Relaxed structures from a DFT study of these cases:
- an O vacancy with added 2 H near the interface of amorphous HfO2 on amorphous InGaZn4O7
- an O vacancy near the interface of amorphous HfO2 on amorphous InGaZn4O7

They can include metastable forms and reference structures, such as a clean host or a free molecule. Learned potentials proposed many of the starting structures, and made any amorphous part.

A periodic cell (Ga11H2Hf40In11O156Zn44, charge +1, net moment 1 μB), relaxed in r2SCAN:
264
Lattice="11 0 0 0 11 0 0 0 26.5684" pbc="T T T"
O 4.422 8.626 0.062
O 2.979 6.463 0.61
O 10.963 7.136 0.563
In 1.449 2.574 0.832
O 6.781 8.979 0.891
O 9.707 9.505 0.902
Zn 0.103 10.836 1.022
Zn 7.323 7.115 1.1
O 1.885 10.012 1.183
O 6.162 5.559 1.315
Zn 2.86 8.385 1.331
Zn 5.873 1.818 1.452
O 1.293 4.526 1.466
O 5.183 10.99 1.498
In 7.971 10.524 1.597
Zn 4.386 5.961 1.94
Zn 3.311 0.079 2.042
O 10.809 1.602 2.003
Zn 10.122 7.91 2.188
O 7.741 1.452 2.321
O 2.582 1.851 2.446
Zn 5.521 9.155 2.453
O 5.308 3.281 2.564
O 8.841 4.125 2.666
Zn 6.867 4.357 2.703
Ga 9.247 2.365 2.775
O 8.376 7.251 2.787
O 4.213 7.813 2.775
Zn 1.413 5.18 3.235
O 3.394 5.44 3.609
O 7.005 9.947 3.571
Zn 0.932 1.818 3.682
In 3.667 3.206 3.744
O 0.037 6.48 3.659
O 10.209 9.153 3.926
O 3.922 10.546 3.911
In 8.97 5.693 4.121
Zn 5.714 0.206 4.358
O 1.651 3.505 4.426
O 9.884 1.849 4.509
Ga 3.632 7.113 4.468
O 2.134 8.314 4.513
Zn 8.139 8.661 4.454
O 7.021 4.838 4.633
Zn 10.04 10.917 4.724
Ga 0.349 7.919 4.774
O 1.205 0.272 5.022
O 4.959 2.027 5.013
Ga 2.675 10.014 5.086
Zn 6.293 3.322 5.484
O 8.178 7.165 5.672
O 4.982 7.359 5.67
Zn 0.924 4.629 5.919
O 9.935 4.904 5.855
Zn 9.451 3.015 6.103
Zn 6.439 6.102 6.092
O 8.786 10.363 6.11
O 2.196 5.996 6.383
O 5.922 10.808 6.361
Ga 1.103 1.315 6.577
O 10.983 7.885 6.564
Zn 5.284 8.952 6.73
Zn 4.604 1.262 6.754
O 7.673 2.368 6.766
O 3.242 9.488 6.787
O 0.353 2.933 6.912
O 5.271 4.462 6.887
Ga 7.58 0.45 6.973
O 2.77 1.109 7.333
In 9.37 6.513 7.313
Zn 10.077 9.497 7.337
Zn 3.617 5.239 7.452
O 0.03 0.221 7.623
Zn 1.814 7.507 7.618
O 7.557 5.46 7.98
O 6.265 8.285 8.325
Ga 2.554 10.393 8.32
In 6.502 3.592 8.431
O 5.137 1.961 8.513
Zn 0.585 3.831 8.689
O 10.627 5.519 8.695
O 9.296 8.334 8.743
O 7.553 0.211 8.796
O 1.382 9.021 8.805
O 2.535 4.074 8.92
O 3.417 6.828 8.862
Zn 3.248 2.292 9.191
Ga 0.082 0.879 9.343
Zn 4.564 8.288 9.415
O 4.07 10.176 9.501
In 6.687 6.408 9.609
Zn 5.593 0.514 9.706
O 1.906 0.738 9.7
O 10.593 2.556 9.778
In 7.599 9.297 9.818
O 5.304 4.834 10.04
In 10.836 8.859 10.278
O 9.983 10.84 10.339
O 7.307 3.049 10.433
In 3.25 5.431 10.44
Ga 10.231 5.812 10.438
Zn 8.156 1.266 10.49
O 5.994 7.952 10.844
O 8.39 6.052 10.881
O 0.484 7.007 11.028
O 4.043 2.038 11.077
O 6.736 10.934 11.178
In 2.991 10.818 11.296
Zn 5.533 3.331 11.403
O 8.881 8.831 11.492
Zn 8.386 4.188 11.626
Zn 10.737 2.531 11.73
O 10.395 4.463 11.705
O 1.322 9.597 11.86
O 2.26 4.546 12.134
O 3.685 6.794 12.105
Zn 1.997 7.807 12.096
O 9.063 1.543 12.327
Zn 2.671 2.629 12.288
H 4.539 9.437 12.284
Zn 9.405 10.567 12.251
Zn 8.296 7.327 12.526
Ga 5.098 7.943 12.595
O 1.011 1.723 12.927
Zn 0.527 5.392 13.052
Zn 6.326 10.895 13.053
O 5.162 4.04 13.206
H 3.741 0.198 13.385
O 6.544 7.046 13.413
O 8.239 4.126 13.569
Zn 3.536 5.153 13.557
Zn 1.04 10.763 13.683
O 1.366 7.091 13.777
O 4.553 0.329 13.902
O 6.657 1.731 13.919
Ga 8.39 2.306 13.935
O 9.564 6.64 13.867
O 10.197 9.953 13.902
Zn 6.53 5.101 13.985
O 3.081 2.752 14.263
Zn 10.725 8.104 14.335
O 7.171 9.629 14.265
O 10.986 4.213 14.621
O 4.493 8.136 14.609
Hf 4.969 2.334 14.852
O 2.26 9.745 14.887
Hf 1.195 2.615 14.953
O 9.412 1.546 15.253
Hf 9.32 5.216 15.319
O 3.091 5.686 15.398
Hf 2.56 7.666 15.37
Hf 8.749 10.346 15.4
Hf 6.539 7.864 15.474
Zn 4.238 10.097 15.455
O 0.974 0.818 15.59
O 7.314 5.914 15.607
O 5.163 3.927 16.059
O 8.429 8.381 16.148
O 8.219 3.751 16.245
O 0.664 7.968 16.162
O 4.774 1.022 16.376
O 7.559 0.514 16.547
O 1.938 3.274 16.728
O 10.242 9.983 16.662
O 5.68 9.306 16.764
Hf 1.304 10.258 16.862
O 5.491 6.715 17.03
O 9.837 6.027 17.075
O 2.969 8.839 17.117
Hf 3.416 4.657 17.164
Hf 8.777 2.08 17.302
Hf 6.685 4.784 17.418
Hf 10.113 8.017 17.496
Hf 5.936 0.198 17.775
O 2.003 0.666 18.059
O 10.323 3.523 18.074
Hf 4.493 7.971 18.195
O 10.26 1.034 18.295
O 3.018 6.316 18.263
O 7.325 2.985 18.404
Hf 0.993 2.294 18.479
O 4.95 4.343 18.514
O 0.393 9.352 18.672
O 7.77 5.91 18.765
O 8.766 8.732 18.914
O 7.641 0.462 19.002
O 4.891 9.899 19.011
O 2.395 3.862 19.124
Hf 9.66 5.139 19.184
O 0.258 6.768 19.223
O 5.177 1.544 19.272
Hf 9.44 10.647 19.609
O 5.666 7.434 19.822
Hf 4.255 3.273 20.103
Hf 1.864 5.699 20.075
Hf 7.713 7.684 20.278
Hf 7.308 2.081 20.422
O 8.752 3.701 20.449
Hf 1.155 8.85 20.42
O 0.771 2.008 20.481
Hf 4.446 0.009 20.602
O 2.793 7.586 20.593
O 2.483 10.351 20.61
O 0.057 4.675 20.712
O 9.102 1.194 20.875
O 9.058 6.435 20.945
O 5.946 3.512 21.113
O 10.96 10.401 21.072
O 3.431 1.707 21.235
O 3.56 4.979 21.198
O 8.431 9.56 21.292
O 6.263 0.532 21.43
Hf 10.193 2.794 21.54
Hf 4.744 7.419 21.675
Hf 1.669 0.764 21.904
O 4.784 9.475 21.909
O 0.021 8.018 22.051
O 6.78 7.999 22.132
O 1.433 5.956 22.31
Hf 10.235 5.938 22.511
O 5.764 5.929 22.636
O 7.779 2.534 22.672
Hf 6.7 10.041 22.702
O 10.885 1.178 22.94
O 1.704 3.185 22.877
Hf 9.972 9.909 22.876
Hf 6.549 4.113 23.014
Hf 2.913 4.628 23.126
O 1.645 9.751 23.061
O 10.324 3.981 23.197
O 3.611 7.373 23.362
O 8.299 5.507 23.45
Hf 1.582 7.725 23.477
O 4.624 3.509 23.628
O 8.351 10.913 23.569
O 8.901 8.281 23.771
O 2.386 0.994 23.854
Hf 7.157 7.109 24.099
O 5.759 0.621 24.232
Hf 0.547 2.466 24.504
O 10.977 6.74 24.482
O 6.139 8.922 24.479
Hf 7.766 1.527 24.647
O 2.463 5.703 24.801
O 10.794 9.73 24.799
Hf 4.09 1.905 24.865
Zn 9.163 4.159 24.909
O 7.214 3.602 24.993
O 9.563 2.121 25.091
Hf 1.876 10.43 25.12
O 5.647 6.117 25.235
O 2.137 8.385 25.317
Hf 3.951 7.146 25.439
O 2.416 2.971 25.558
O 0.005 4.128 25.739
Hf 9.872 8.132 25.663
O 3.715 0.063 25.789
O 8.208 7.037 25.916
Hf 5.606 10.204 26.033
O 0.82 0.945 26.059
O 7.329 0.392 26.305
Zn 5.939 4.413 26.28
O 5.134 2.624 26.384
Hf 1.109 5.682 26.382

A periodic cell (Ga11H2Hf40In11O156Zn44, charge +1, net moment 1 μB), relaxed in r2SCAN:
264
Lattice="11 0 0 0 11 0 0 0 26.5684" pbc="T T T"
O 4.406 8.598 0.109
O 10.954 7.106 0.547
O 2.968 6.448 0.639
In 1.484 2.513 0.864
O 6.77 8.968 0.932
O 9.719 9.485 0.879
Zn 7.334 7.11 1.119
Zn 0.14 10.793 1.062
O 6.175 5.55 1.308
O 1.893 9.978 1.327
Zn 2.876 8.36 1.425
Zn 5.891 1.794 1.461
O 1.286 4.478 1.475
O 5.174 10.975 1.522
In 7.991 10.508 1.6
O 10.853 1.57 2.022
Zn 4.425 5.996 1.975
Zn 3.324 0.048 2.146
Zn 10.166 7.909 2.183
O 7.79 1.445 2.3
O 2.623 1.84 2.487
Zn 5.529 9.145 2.529
O 5.374 3.259 2.576
O 8.893 4.131 2.655
Zn 6.916 4.362 2.694
Ga 9.29 2.367 2.766
O 8.416 7.252 2.783
O 4.221 7.8 2.853
Zn 1.456 5.182 3.221
O 3.438 5.42 3.606
O 0.099 6.521 3.646
O 7.038 9.961 3.592
Zn 0.969 1.835 3.724
In 3.721 3.212 3.752
O 10.236 9.183 3.916
O 3.988 10.561 4.006
In 9.042 5.697 4.117
Zn 5.783 0.237 4.407
O 1.699 3.527 4.428
Zn 8.185 8.655 4.417
O 9.936 1.885 4.507
O 7.088 4.872 4.617
Ga 3.6 7.049 4.589
O 2.175 8.36 4.556
Zn 10.095 10.951 4.708
Ga 0.389 7.967 4.77
O 5.022 2.056 5.038
O 1.261 0.296 5.087
Ga 2.728 10.03 5.171
Zn 6.362 3.36 5.479
O 8.263 7.194 5.666
O 5.038 7.392 5.687
Zn 1.04 4.682 5.903
O 10.045 4.957 5.867
Zn 9.547 3.061 6.106
Zn 6.512 6.146 6.068
O 8.877 10.442 6.132
O 2.366 6.094 6.25
O 5.989 10.854 6.426
Ga 1.179 1.336 6.638
O 0.088 7.951 6.584
Zn 5.341 8.987 6.726
Zn 4.652 1.32 6.776
O 7.755 2.423 6.771
O 0.446 2.976 6.914
O 5.358 4.514 6.881
O 3.256 9.489 6.901
Ga 7.666 0.515 6.987
In 9.462 6.564 7.312
Zn 10.147 9.562 7.327
O 2.841 1.13 7.429
Zn 3.702 5.293 7.44
Zn 1.978 7.666 7.54
O 0.168 0.228 7.733
O 7.655 5.508 7.976
O 6.314 8.344 8.337
In 6.606 3.64 8.406
O 5.208 2.035 8.527
Ga 2.626 10.457 8.487
Zn 0.631 3.916 8.672
O 10.736 5.638 8.743
O 9.347 8.412 8.735
O 7.689 0.27 8.827
O 3.486 6.893 8.808
O 2.592 4.141 8.894
O 1.511 9.037 8.937
Zn 3.3 2.353 9.2
Ga 0.234 0.943 9.43
Zn 4.605 8.347 9.419
Zn 5.731 0.534 9.584
In 6.715 6.448 9.567
O 4.185 10.245 9.628
O 10.621 2.615 9.717
In 7.622 9.324 9.822
O 2.041 0.793 9.877
O 5.324 4.899 10.051
In 10.855 8.915 10.225
In 3.274 5.535 10.404
Zn 8.135 1.345 10.54
O 7.348 3.139 10.457
Ga 10.276 5.952 10.465
O 10.233 10.892 10.511
O 6.029 7.969 10.841
O 8.42 6.164 10.868
O 4.063 2.099 11.101
O 0.477 7.178 11.166
O 6.752 10.984 11.179
Zn 5.562 3.396 11.376
In 3.434 0.002 11.532
O 8.877 8.891 11.492
Zn 10.558 2.711 11.641
Zn 8.354 4.347 11.646
O 10.387 4.601 11.726
H 0.982 0.945 12.102
O 2.226 4.681 12.089
O 3.701 6.859 12.119
O 1.741 9.888 12.112
Zn 2.702 2.833 12.227
Zn 2.046 7.969 12.196
H 4.67 9.43 12.34
Zn 9.378 10.602 12.277
O 9.066 1.579 12.354
Zn 8.306 7.387 12.546
O 1.006 1.775 12.613
Ga 5.167 7.929 12.562
Zn 0.536 5.477 13.093
Zn 6.294 10.926 13.064
O 5.099 4.03 13.201
O 4.342 0.46 13.423
O 6.548 7.023 13.429
Zn 3.52 5.254 13.517
O 8.202 4.138 13.569
O 1.425 7.136 13.836
O 6.64 1.732 13.93
O 9.557 6.621 13.875
O 10.177 9.875 13.889
Zn 1.059 10.532 13.855
Ga 8.366 2.324 13.966
Zn 6.48 5.072 13.996
O 2.933 2.789 14.208
O 7.108 9.629 14.287
Zn 10.732 8.04 14.413
O 10.939 4.178 14.579
Hf 4.861 2.248 14.715
O 4.503 8.203 14.686
Zn 4.159 10.194 14.95
Hf 1.146 2.61 15.021
O 2.273 9.62 15.047
O 9.429 1.525 15.243
Hf 9.287 5.199 15.326
O 3.087 5.622 15.381
Hf 8.736 10.288 15.394
O 1.028 0.729 15.459
Hf 2.589 7.6 15.545
Hf 6.5 7.825 15.527
O 7.276 5.873 15.624
O 5.091 3.749 16.046
O 4.748 0.757 16.123
O 8.448 8.335 16.109
O 8.194 3.701 16.209
O 0.662 7.861 16.216
O 7.546 0.467 16.527
O 10.274 9.939 16.62
O 1.849 3.246 16.736
Hf 1.324 10.229 16.925
O 5.359 6.599 16.98
O 5.827 9.139 16.965
O 9.802 5.993 17.091
Hf 3.393 4.605 17.153
Hf 8.741 2.035 17.277
O 2.904 8.774 17.289
Hf 6.633 4.712 17.395
Hf 10.097 7.985 17.509
Hf 5.88 0.103 17.713
O 1.954 0.712 18.036
O 10.274 3.495 18.06
O 2.948 6.245 18.228
Hf 4.505 7.943 18.221
O 10.206 0.998 18.292
O 7.269 2.908 18.36
Hf 0.908 2.296 18.548
O 4.908 4.297 18.505
O 7.705 5.818 18.728
O 0.337 9.357 18.688
O 8.73 8.681 18.907
O 7.564 0.37 18.984
O 4.813 9.885 19.012
O 2.344 3.818 19.13
O 5.11 1.501 19.214
Hf 9.593 5.109 19.185
O 0.229 6.772 19.241
Hf 9.387 10.597 19.605
O 5.657 7.405 19.842
Hf 4.209 3.239 20.1
Hf 1.825 5.671 20.068
Hf 7.68 7.696 20.321
Hf 7.247 2.021 20.368
O 8.688 3.649 20.398
Hf 1.12 8.814 20.422
O 0.674 1.994 20.524
O 2.773 7.557 20.569
O 2.425 10.34 20.578
Hf 4.39 10.991 20.587
O 10.991 4.652 20.718
O 9.027 1.137 20.858
O 9.001 6.401 20.935
O 5.908 3.443 21.108
O 10.912 10.37 21.077
O 3.363 1.689 21.206
O 3.533 4.958 21.177
O 8.385 9.521 21.28
O 6.201 0.522 21.429
Hf 10.06 2.755 21.584
Hf 4.705 7.397 21.686
Hf 1.613 0.732 21.898
O 4.722 9.46 21.911
O 10.981 7.994 22.05
O 6.724 8.003 22.167
O 1.407 5.941 22.299
Hf 10.215 5.911 22.498
O 5.746 5.892 22.613
O 7.836 2.543 22.652
Hf 6.61 10.052 22.746
O 1.708 3.203 22.936
Hf 9.915 9.881 22.875
O 10.849 1.156 22.959
Hf 6.54 4.085 22.993
O 1.653 9.72 23.027
Hf 2.92 4.642 23.132
O 10.299 3.964 23.205
O 8.273 5.497 23.444
O 3.575 7.302 23.36
Hf 1.546 7.703 23.481
O 4.615 3.486 23.628
O 8.305 10.903 23.555
O 2.375 0.977 23.827
O 8.856 8.274 23.779
Hf 7.122 7.089 24.11
O 5.742 0.592 24.22
Hf 0.539 2.452 24.522
O 10.947 6.719 24.465
O 6.083 8.898 24.509
Hf 7.753 1.507 24.67
O 2.441 5.676 24.828
O 10.793 9.682 24.759
Hf 4.077 1.888 24.869
Zn 9.145 4.144 24.911
O 7.194 3.58 24.975
O 9.546 2.097 25.106
Hf 1.865 10.415 25.074
O 5.611 6.095 25.23
O 2.14 8.383 25.304
Hf 3.919 7.135 25.469
O 2.41 2.924 25.592
O 10.988 4.106 25.735
Hf 9.855 8.106 25.66
O 3.694 0.032 25.779
O 8.187 7.018 25.916
O 0.817 0.895 26.057
Hf 5.576 10.175 26.082
O 7.314 0.363 26.307
Zn 5.925 4.395 26.282
O 5.143 2.59 26.379
Hf 1.101 5.638 26.409

A periodic cell (Ga11H2Hf40In11O156Zn44, charge +1, net moment 1 μB), relaxed in r2SCAN:
264
Lattice="11 0 0 0 11 0 0 0 26.5684" pbc="T T T"
O 4.399 8.607 0.121
O 10.956 7.105 0.539
O 2.966 6.46 0.646
In 1.499 2.497 0.86
O 6.777 8.969 0.924
O 9.731 9.485 0.874
Zn 7.338 7.108 1.108
Zn 0.17 10.776 1.062
O 6.186 5.543 1.313
Zn 5.901 1.795 1.446
Zn 2.877 8.357 1.44
O 1.298 4.464 1.476
O 1.88 9.957 1.478
O 5.18 10.977 1.522
In 8.002 10.51 1.579
O 10.871 1.563 2.026
Zn 4.431 5.994 1.964
Zn 3.342 0.045 2.169
Zn 10.18 7.91 2.173
O 7.803 1.438 2.303
O 2.643 1.842 2.49
Zn 5.544 9.15 2.52
O 5.401 3.246 2.591
O 8.911 4.116 2.662
Zn 6.935 4.359 2.696
Ga 9.307 2.351 2.767
O 8.433 7.237 2.774
O 4.253 7.791 2.859
Zn 1.473 5.16 3.226
O 3.452 5.411 3.607
O 0.12 6.508 3.641
O 7.066 9.954 3.592
Zn 0.989 1.816 3.72
In 3.743 3.205 3.756
O 10.247 9.168 3.93
O 4.032 10.55 4.02
In 9.068 5.684 4.113
Zn 5.825 0.234 4.41
O 1.718 3.507 4.449
Zn 8.199 8.622 4.388
O 9.947 1.861 4.516
O 7.116 4.859 4.631
Ga 3.64 7.044 4.577
O 2.205 8.343 4.574
Zn 10.094 10.929 4.731
Ga 0.414 7.952 4.762
O 5.054 2.042 5.04
O 1.288 0.281 5.086
Ga 2.756 10.021 5.164
Zn 6.385 3.348 5.477
O 8.292 7.182 5.66
O 5.064 7.371 5.698
Zn 1.058 4.668 5.922
O 10.062 4.936 5.864
Zn 9.564 3.044 6.1
Zn 6.542 6.134 6.084
O 8.92 10.426 6.2
O 2.377 6.077 6.273
O 6.026 10.85 6.446
Ga 1.209 1.332 6.629
O 0.121 7.917 6.578
Zn 5.38 8.976 6.713
Zn 4.684 1.318 6.779
O 7.784 2.406 6.813
O 0.458 2.96 6.942
O 5.343 4.487 6.87
O 3.316 9.477 6.891
Ga 7.692 0.5 7.012
In 9.481 6.546 7.308
Zn 10.249 9.538 7.348
O 2.871 1.118 7.416
Zn 3.71 5.292 7.455
Zn 2.02 7.664 7.528
O 0.185 0.246 7.723
O 7.625 5.538 7.97
O 6.359 8.356 8.333
In 6.58 3.662 8.405
O 5.216 2.031 8.537
Ga 2.709 10.45 8.462
Zn 0.597 3.849 8.709
O 10.671 5.535 8.744
O 3.519 6.892 8.832
O 9.461 8.365 8.752
O 7.689 0.284 8.898
O 2.556 4.13 8.921
O 1.533 9.069 8.885
Zn 3.336 2.376 9.217
Ga 0.319 0.87 9.445
Zn 4.647 8.357 9.433
Zn 5.757 0.552 9.616
In 6.72 6.439 9.613
In 7.757 9.273 9.723
O 4.223 10.26 9.656
O 10.525 2.494 9.781
O 2.092 0.805 9.858
Zn 8.676 1.631 10.068
O 5.331 4.878 10.053
In 10.979 8.916 10.302
O 7.376 3.098 10.401
In 3.269 5.519 10.425
O 10.172 10.854 10.409
Ga 10.271 5.902 10.468
O 6.068 8.013 10.847
O 8.427 6.134 10.895
O 4.036 2.119 11.125
O 0.513 7.097 11.123
O 6.606 0.146 11.37
Zn 5.562 3.378 11.382
In 3.322 0.022 11.542
O 8.858 8.913 11.485
H 7.099 0.959 11.573
Zn 8.389 4.278 11.634
O 10.409 4.501 11.692
Zn 10.727 2.591 11.807
O 1.658 9.778 11.957
O 2.235 4.658 12.097
O 3.732 6.845 12.121
Zn 2.083 7.923 12.189
Zn 9.359 10.643 12.231
O 9.001 1.587 12.252
Zn 2.634 2.769 12.286
H 4.691 9.468 12.325
Zn 8.294 7.402 12.544
Ga 5.163 7.952 12.571
O 1.037 1.743 12.908
Zn 0.514 5.468 13.068
O 5.139 4.039 13.193
Zn 6.091 10.848 13.275
O 6.539 7.047 13.433
O 4.198 0.494 13.452
O 8.202 4.131 13.556
Zn 3.512 5.178 13.556
Zn 1.005 10.795 13.689
O 1.387 7.129 13.798
O 6.597 1.719 13.897
Ga 8.33 2.308 13.902
O 9.564 6.653 13.853
O 10.169 9.949 13.857
Zn 6.497 5.1 13.982
O 2.985 2.939 14.264
O 7.105 9.613 14.306
Zn 10.734 8.114 14.363
O 10.934 4.23 14.601
Hf 4.853 2.299 14.741
O 4.481 8.283 14.66
O 2.128 9.697 14.918
Hf 1.14 2.647 14.971
Zn 4.011 10.251 15.018
O 9.376 1.525 15.191
Hf 9.282 5.237 15.319
O 3.098 5.703 15.39
Hf 2.557 7.669 15.45
Hf 8.738 10.319 15.381
Hf 6.5 7.851 15.536
O 0.977 0.825 15.578
O 7.268 5.895 15.616
O 5.105 3.793 16.047
O 4.731 0.777 16.123
O 8.448 8.341 16.095
O 8.196 3.737 16.207
O 0.646 7.895 16.188
O 7.536 0.483 16.527
O 10.241 9.961 16.625
O 1.874 3.296 16.741
Hf 1.287 10.268 16.894
O 5.36 6.615 16.985
O 5.833 9.153 16.975
O 9.794 6.007 17.09
Hf 8.739 2.068 17.249
Hf 3.383 4.659 17.151
O 2.925 8.83 17.17
Hf 6.629 4.736 17.391
Hf 10.097 7.995 17.498
Hf 5.872 0.112 17.715
O 1.954 0.704 18.067
O 10.263 3.512 18.055
Hf 4.475 7.959 18.199
O 10.19 1.017 18.277
O 7.264 2.91 18.346
O 2.95 6.288 18.264
Hf 0.922 2.313 18.503
O 4.901 4.314 18.498
O 7.697 5.843 18.73
O 0.345 9.36 18.668
O 8.732 8.69 18.902
O 7.535 0.355 18.994
O 4.769 9.903 18.996
O 2.332 3.846 19.146
O 5.109 1.518 19.216
Hf 9.587 5.124 19.18
O 0.214 6.775 19.233
Hf 9.373 10.616 19.583
O 5.633 7.428 19.827
Hf 4.199 3.261 20.091
Hf 1.812 5.689 20.078
Hf 7.665 7.702 20.301
Hf 7.23 2.028 20.356
O 8.67 3.663 20.394
Hf 1.104 8.837 20.418
O 0.66 2.02 20.499
Hf 4.375 0.006 20.58
O 2.745 7.579 20.594
O 2.411 10.359 20.575
O 10.969 4.673 20.727
O 9.012 1.15 20.845
O 8.982 6.413 20.935
O 5.899 3.455 21.105
O 10.89 10.386 21.062
O 3.351 1.709 21.189
O 3.538 4.988 21.181
O 8.366 9.53 21.275
O 6.185 0.534 21.431
Hf 10.048 2.767 21.566
Hf 4.693 7.399 21.675
Hf 1.597 0.764 21.865
O 4.71 9.465 21.899
O 10.965 7.999 22.042
O 6.711 8.004 22.157
O 1.397 5.946 22.302
Hf 10.201 5.916 22.488
O 5.737 5.9 22.623
O 7.825 2.544 22.653
Hf 6.599 10.051 22.729
O 10.844 1.171 22.949
O 1.704 3.223 22.934
Hf 9.897 9.883 22.856
Hf 6.532 4.088 22.987
O 1.633 9.726 22.997
Hf 2.921 4.659 23.133
O 10.288 3.964 23.202
O 8.263 5.498 23.442
O 3.565 7.3 23.356
Hf 1.536 7.71 23.466
O 4.608 3.492 23.628
O 8.291 10.902 23.552
O 2.388 0.989 23.791
O 8.843 8.275 23.772
Hf 7.109 7.092 24.101
O 5.727 0.601 24.227
Hf 0.525 2.471 24.512
O 10.945 6.728 24.458
O 6.065 8.902 24.504
Hf 7.749 1.512 24.657
O 10.784 9.683 24.74
O 2.44 5.682 24.838
Hf 4.072 1.889 24.863
Zn 9.131 4.153 24.905
O 7.182 3.582 24.974
Hf 1.852 10.431 25.011
O 9.54 2.1 25.107
O 5.601 6.109 25.241
O 2.144 8.411 25.285
Hf 3.909 7.152 25.466
O 2.393 2.925 25.582
Hf 9.853 8.104 25.645
O 10.973 4.117 25.733
O 3.669 0.033 25.778
O 8.186 7.017 25.908
O 0.822 0.882 26.052
Hf 5.562 10.183 26.075
O 7.299 0.376 26.305
Zn 5.915 4.401 26.276
O 5.119 2.602 26.386
Hf 1.099 5.63 26.413
